Relaxed structures: R-3 CaSnO3(01-12) on I-42d CdGeAs2(100)

2 cells of CaSnO3(01-12) on 1 of CdGeAs2(100), with [01-1-1] along [010]; the film is strained by +2.4% and −0.6% in the plane and −0.8% along its normal. The learned potential PET-MAD placed the film on the substrate, for up to three pairs of terminations. DFT then relaxed up to 6 Å on each side of the interface, with the rest of the substrate held and the rest of the film rigid, and the same atoms of each slab alone.

The interface (32 As, 20 Ca, 16 Cd, 16 Ge, 60 O and 20 Sn atoms), relaxed in r2SCAN+rVV10:
164
Lattice="5.96 0 0 0 11.2657 0 0 0 57.6" pbc="T T F"
Ge 2.378 1.925 7.084
Cd 3.03 8.522 8.431
As 4.957 6.931 8.653
As 2.223 3.547 8.809
As 3.95 1.732 8.967
As 1.205 10.197 8.976
Cd 0.104 2.871 10.315
Cd 3.168 5.803 10.269
Ge 5.889 8.477 10.288
Ge 2.9 0.016 10.417
As 4.443 9.884 11.688
As 1.324 7.047 11.775
As 1.615 1.415 11.909
As 4.479 4.24 11.967
Cd 0 0 13.316
Ge 2.98 2.816 13.316
Ge 0 5.633 13.316
Cd 2.98 8.449 13.316
As 1.49 4.225 14.636
As 4.299 1.408 14.807
As 4.641 7.041 14.807
As 1.49 9.857 14.977
Ge 2.98 0 16.297
Cd 0 2.816 16.297
Cd 2.98 5.633 16.297
Ge 0 8.449 16.297
As 4.47 9.857 17.616
As 1.661 1.408 17.787
As 1.319 7.041 17.787
As 4.47 4.225 17.957
Cd 0 0 19.276
Ge 2.98 2.816 19.276
Ge 0 5.633 19.276
Cd 2.98 8.449 19.276
As 1.49 4.225 20.596
As 4.299 1.408 20.767
As 4.641 7.041 20.767
As 1.49 9.857 20.937
Ge 2.98 0 22.256
Cd 0 2.816 22.256
Cd 2.98 5.633 22.256
Ge 0 8.449 22.256
As 4.47 9.857 23.576
As 1.661 1.408 23.747
As 1.319 7.041 23.747
As 4.47 4.225 23.917
Cd 0 0 25.237
Ge 2.98 2.816 25.237
Ge 0 5.633 25.237
Cd 2.98 8.449 25.237
As 1.52 4.262 26.559
As 4.259 1.348 26.724
As 4.677 7.042 26.762
As 1.502 9.916 26.837
Cd 5.886 2.904 28.123
Ge 5.937 8.616 28.137
Ge 2.871 0.032 28.276
Cd 2.971 5.666 28.285
As 4.198 9.619 29.463
As 1.84 1.692 29.782
As 4.284 3.999 29.809
As 1.339 7.242 29.775
Cd 5.592 0.441 30.34
Ge 5.613 5.764 30.691
O 4.34 6.332 31.93
O 0.885 5.167 32.033
O 4.194 0.362 32.095
Ca 4.998 9.432 32.348
O 1.135 10.545 32.258
Sn 2.264 0.992 32.401
Sn 2.248 6.812 32.371
Ca 4.886 3.742 32.574
O 0.615 2.263 33.131
O 0.676 7.877 33.222
O 3.19 2.663 33.391
O 3.262 8.358 33.373
Sn 1.655 3.831 34.004
Sn 1.686 9.543 34.02
O 2.643 5.625 34.09
Ca 4.966 6.706 34.15
Ca 4.93 0.931 34.175
O 2.589 0.089 34.336
O 5.728 4.576 34.582
O 5.672 10.117 34.589
O 1.619 3.216 35.949
O 1.621 8.814 35.957
O 4.706 2.062 36.187
O 4.686 7.67 36.199
Ca 2.449 6.694 36.283
Ca 2.444 1.083 36.35
Sn 5.639 3.874 36.512
Sn 5.637 9.494 36.507
O 4.08 5.051 37.149
O 4.08 10.684 37.149
O 0.75 5.525 37.339
O 0.75 11.158 37.339
Sn 5.148 1.065 38.006
Sn 5.148 6.698 38.006
Ca 2.386 3.868 38.139
Ca 2.386 9.5 38.139
O 0.123 2.891 38.307
O 0.123 8.523 38.307
O 3.209 1.747 38.556
O 3.209 7.38 38.556
O 5.072 0.381 39.941
O 5.072 6.014 39.941
O 2.195 4.872 40.19
O 2.195 10.505 40.19
Ca 5.894 3.894 40.359
Ca 5.894 9.527 40.359
Sn 3.132 1.063 40.492
Sn 3.132 6.696 40.492
O 1.569 2.235 41.158
O 1.569 7.868 41.158
O 4.199 2.709 41.349
O 4.199 8.342 41.349
Sn 2.638 3.881 42.016
Sn 2.638 9.514 42.016
Ca 5.836 1.051 42.148
Ca 5.836 6.684 42.148
O 3.573 0.074 42.316
O 3.573 5.707 42.316
O 0.698 4.563 42.566
O 0.698 10.196 42.566
O 2.562 3.197 43.951
O 2.562 8.83 43.951
O 5.644 2.056 44.2
O 5.644 7.689 44.2
Ca 3.383 1.077 44.369
Ca 3.383 6.71 44.369
Sn 0.621 3.879 44.502
Sn 0.621 9.512 44.502
O 5.019 5.051 45.168
O 5.019 10.684 45.168
O 1.689 5.525 45.358
O 1.689 11.158 45.358
Sn 0.14 1.066 46.032
Sn 0.14 6.699 46.032
Ca 3.324 3.85 46.109
Ca 3.324 9.483 46.109
O 1.073 2.896 46.324
O 1.073 8.528 46.324
O 4.177 1.765 46.595
O 4.177 7.398 46.595
O 0.097 0.41 47.972
O 0.097 6.043 47.972
O 3.164 4.878 48.076
O 3.164 10.511 48.076
Ca 0.834 3.865 48.409
Ca 0.834 9.498 48.409
Sn 4.095 1.046 48.525
Sn 4.095 6.679 48.525
O 2.504 2.167 49.211
O 2.504 7.8 49.211
O 5.108 2.687 49.475
O 5.108 8.32 49.475
Sn 3.528 3.935 49.87
Sn 3.528 9.568 49.87
Ca 0.804 0.908 50.238
Ca 0.804 6.541 50.238
O 4.624 5.601 50.255
O 4.624 11.234 50.255
O 1.766 4.539 50.513
O 1.766 10.171 50.513

The strained slab of R-3 CaSnO3(01-12) alone (20 Ca, 60 O and 20 Sn atoms), relaxed in r2SCAN+rVV10:
100
Lattice="5.96 0 0 0 11.2657 0 0 0 32" pbc="T T F"
O 3.996 0.393 6.75
O 3.996 6.026 6.75
Ca 4.962 4.026 7.032
O 1.137 4.973 7.007
Ca 4.962 9.659 7.032
O 1.137 10.606 7.007
Sn 2.241 0.998 7.396
Sn 2.241 6.631 7.396
O 0.66 2.243 7.779
O 0.66 7.876 7.779
O 3.259 2.768 8.046
O 3.259 8.401 8.046
Sn 1.665 3.886 8.727
Sn 1.665 9.519 8.727
Ca 4.937 1.071 8.853
Ca 4.937 6.704 8.853
O 2.585 0.061 9.184
O 2.585 5.694 9.184
O 5.662 4.521 9.286
O 5.662 10.154 9.286
O 1.584 3.167 10.652
O 1.584 8.8 10.652
O 4.695 2.041 10.932
O 4.695 7.673 10.932
Ca 2.441 1.086 11.154
Sn 5.625 3.868 11.228
Ca 2.441 6.719 11.154
Sn 5.625 9.501 11.228
O 4.076 5.041 11.897
O 4.076 10.674 11.897
O 0.747 5.515 12.088
O 0.747 11.148 12.088
Sn 5.145 1.055 12.754
Sn 5.145 6.688 12.754
Ca 2.383 3.857 12.887
Ca 2.383 9.49 12.887
O 0.12 2.88 13.055
O 0.12 8.513 13.055
O 3.205 1.737 13.305
O 3.205 7.369 13.305
O 5.069 0.371 14.69
O 5.069 6.003 14.69
O 2.191 4.862 14.939
O 2.191 10.495 14.939
Ca 5.89 3.884 15.107
Ca 5.89 9.516 15.107
Sn 3.128 1.053 15.241
Sn 3.128 6.686 15.241
O 1.566 2.225 15.907
O 1.566 7.858 15.907
O 4.196 2.699 16.097
O 4.196 8.332 16.097
Sn 2.634 3.871 16.764
Sn 2.634 9.504 16.764
Ca 5.832 1.041 16.897
Ca 5.832 6.674 16.897
O 3.569 0.064 17.065
O 3.569 5.697 17.065
O 0.694 4.553 17.314
O 0.694 10.186 17.314
O 2.558 3.187 18.699
O 2.558 8.82 18.699
O 5.64 2.046 18.948
O 5.64 7.678 18.948
Ca 3.379 1.067 19.117
Ca 3.379 6.7 19.117
Sn 0.617 3.869 19.25
Sn 0.617 9.502 19.25
O 5.015 5.041 19.916
O 5.015 10.674 19.916
O 1.685 5.515 20.107
O 1.685 11.148 20.107
Sn 0.136 1.056 20.78
Sn 0.136 6.689 20.78
Ca 3.32 3.84 20.857
Ca 3.32 9.473 20.857
O 1.069 2.885 21.073
O 1.069 8.518 21.073
O 4.173 1.755 21.344
O 4.173 7.388 21.344
O 0.093 0.4 22.721
O 0.093 6.032 22.721
O 3.16 4.868 22.824
O 3.16 10.501 22.824
Ca 0.83 3.855 23.157
Ca 0.83 9.488 23.157
Sn 4.091 1.036 23.274
Sn 4.091 6.669 23.274
O 2.5 2.157 23.96
O 2.5 7.79 23.96
O 5.104 2.677 24.224
O 5.104 8.31 24.224
Sn 3.525 3.925 24.619
Sn 3.525 9.558 24.619
Ca 0.8 0.898 24.986
O 4.621 5.591 25.004
Ca 0.8 6.531 24.986
O 4.621 11.224 25.004
O 1.762 4.528 25.261
O 1.762 10.161 25.261

The interface (32 As, 20 Ca, 16 Cd, 16 Ge, 60 O and 20 Sn atoms), relaxed in r2SCAN+rVV10:
164
Lattice="5.96 0 0 0 11.2657 0 0 0 57.6" pbc="T T F"
As 4.866 0.452 7.046
As 0.744 10.051 7.254
Ge 2.952 11.015 8.6
Ge 5.455 8.421 8.703
Cd 5.536 2.296 8.782
Cd 3.569 6.512 8.89
As 1.783 1.492 9.919
As 1.208 7.091 9.925
As 4.446 4.28 10.139
As 4.308 9.88 10.265
Cd 0.122 0.12 11.51
Ge 2.983 2.848 11.523
Ge 0.046 5.62 11.498
Cd 2.813 8.306 11.633
As 1.49 4.225 12.856
As 4.299 1.408 13.026
As 4.641 7.041 13.026
As 1.49 9.857 13.197
Ge 2.98 0 14.516
Cd 0 2.816 14.516
Cd 2.98 5.633 14.516
Ge 0 8.449 14.516
As 4.47 9.857 15.836
As 1.661 1.408 16.006
As 1.319 7.041 16.006
As 4.47 4.225 16.177
Cd 0 0 17.496
Ge 2.98 2.816 17.496
Ge 0 5.633 17.496
Cd 2.98 8.449 17.496
As 1.49 4.225 18.816
As 4.299 1.408 18.986
As 4.641 7.041 18.986
As 1.49 9.857 19.157
Ge 2.98 0 20.477
Cd 0 2.816 20.477
Cd 2.98 5.633 20.477
Ge 0 8.449 20.477
As 4.47 9.857 21.796
As 1.661 1.408 21.967
As 1.319 7.041 21.967
As 4.47 4.225 22.137
Cd 0 0 23.457
Ge 2.98 2.816 23.457
Ge 0 5.633 23.457
Cd 2.98 8.449 23.457
As 1.49 4.225 24.776
As 4.299 1.408 24.947
As 4.641 7.041 24.947
As 1.49 9.857 25.117
Cd 2.841 5.792 26.348
Cd 0.147 2.663 26.387
Ge 5.93 8.54 26.452
Ge 2.943 11.239 26.497
As 4.393 4.177 27.646
As 1.3 7.17 27.942
As 4.531 9.986 27.942
As 1.694 1.362 28.069
Ge 0.107 5.331 28.943
Cd 3.475 7.873 29.203
Ge 3.361 2.722 29.31
Cd 5.478 0.858 29.621
As 1.327 3.83 30.368
As 4.495 5.863 30.656
O 5.666 0.611 31.835
O 5.539 6.5 32.05
O 2.472 7.444 32.238
Ca 4.657 2.805 32.311
O 2.539 1.74 32.358
Ca 4.598 8.544 32.376
Sn 1.54 5.604 32.455
Sn 1.444 0.088 32.691
O 3.007 10.127 33.105
O 3.081 4.464 33.28
O 0.388 3.998 33.417
O 0.403 9.634 33.36
Sn 1.95 8.407 34.006
Sn 1.978 2.858 34.067
Ca 4.677 0.065 34.188
Ca 4.77 5.686 34.209
O 1.065 6.584 34.325
O 0.957 1.047 34.425
O 3.917 2.151 34.621
O 3.942 7.841 34.565
O 2.037 9.146 35.93
O 2.042 3.512 36
O 4.922 4.662 36.237
O 4.902 10.299 36.211
Ca 1.223 5.621 36.392
Ca 1.206 11.26 36.427
Sn 3.984 2.839 36.534
Sn 3.972 8.47 36.515
O 5.532 1.66 37.183
O 5.532 7.293 37.183
O 2.902 1.186 37.373
O 2.902 6.819 37.373
Sn 4.464 0.014 38.04
Sn 4.464 5.646 38.04
Ca 1.266 2.844 38.173
Ca 1.266 8.477 38.173
O 3.529 3.821 38.341
O 3.529 9.454 38.341
O 0.444 4.965 38.59
O 0.444 10.597 38.59
O 4.54 0.698 39.975
O 4.54 6.331 39.975
O 1.458 1.839 40.225
O 1.458 7.472 40.225
Ca 3.719 2.818 40.393
Ca 3.719 8.451 40.393
Sn 0.521 0.016 40.526
Sn 0.521 5.648 40.526
O 2.083 4.476 41.193
O 2.083 10.109 41.193
O 5.413 4.002 41.383
O 5.413 9.635 41.383
Sn 1.015 2.83 42.05
Sn 1.015 8.463 42.05
Ca 3.777 0.027 42.183
Ca 3.777 5.66 42.183
O 0.08 1.004 42.35
O 0.08 6.637 42.35
O 2.955 2.148 42.6
O 2.955 7.781 42.6
O 1.091 3.514 43.985
O 1.091 9.147 43.985
O 3.969 4.656 44.234
O 3.969 10.289 44.234
Ca 0.269 0.001 44.403
Ca 0.269 5.634 44.403
Sn 3.031 2.832 44.536
Sn 3.031 8.465 44.536
O 4.594 1.66 45.202
O 4.594 7.293 45.202
O 1.964 1.186 45.393
O 1.964 6.819 45.393
Sn 3.513 0.012 46.066
Ca 0.329 2.861 46.143
Sn 3.513 5.645 46.066
Ca 0.329 8.494 46.143
O 2.58 3.816 46.358
O 2.58 9.449 46.358
O 5.436 4.946 46.63
O 5.436 10.579 46.63
O 3.556 0.669 48.006
O 3.556 6.302 48.006
O 0.489 1.833 48.11
O 0.489 7.466 48.11
Ca 2.819 2.846 48.443
Ca 2.819 8.479 48.443
Sn 5.518 0.032 48.559
Sn 5.518 5.665 48.559
O 1.148 4.544 49.246
O 1.148 10.177 49.246
O 4.505 4.024 49.51
O 4.505 9.657 49.51
Sn 0.124 2.776 49.905
Sn 0.124 8.409 49.905
Ca 2.849 0.17 50.272
O 4.988 1.11 50.289
Ca 2.849 5.803 50.272
O 4.988 6.743 50.289
O 1.886 2.173 50.547
O 1.886 7.806 50.547
